Relaxed point defects in LaCu5 (P6/mmm)

Each is one defect in a periodic cell, named by the atoms that it adds and removes. Nearby atoms may have rearranged, and its site needn't be the most stable one. Unless it was free, the lattice is the bulk crystal's, which may come from another functional.

One interstitial H atom (Cu10HLa2), relaxed in r2SCAN with the lattice free:
13
Lattice="2.6227 4.4635 0 2.5541 -4.4239 -0.0001 -0.0001 0.0001 -8.2153" pbc="T T T"
Cu 1.316 -2.203 -6.271
Cu 2.628 0.024 -6.271
H 0.982 0.554 -6.271
Cu 1.346 2.244 -6.271
Cu 2.63 -1.444 -4.195
La 0.029 0.004 -4.224
Cu 2.677 1.532 -4.18
Cu 1.354 -2.181 -2.164
Cu 2.644 0.046 -2.164
Cu 1.373 2.247 -2.164
Cu 2.63 -1.444 -0.133
La 0.029 0.004 -0.104
Cu 2.677 1.532 -0.147
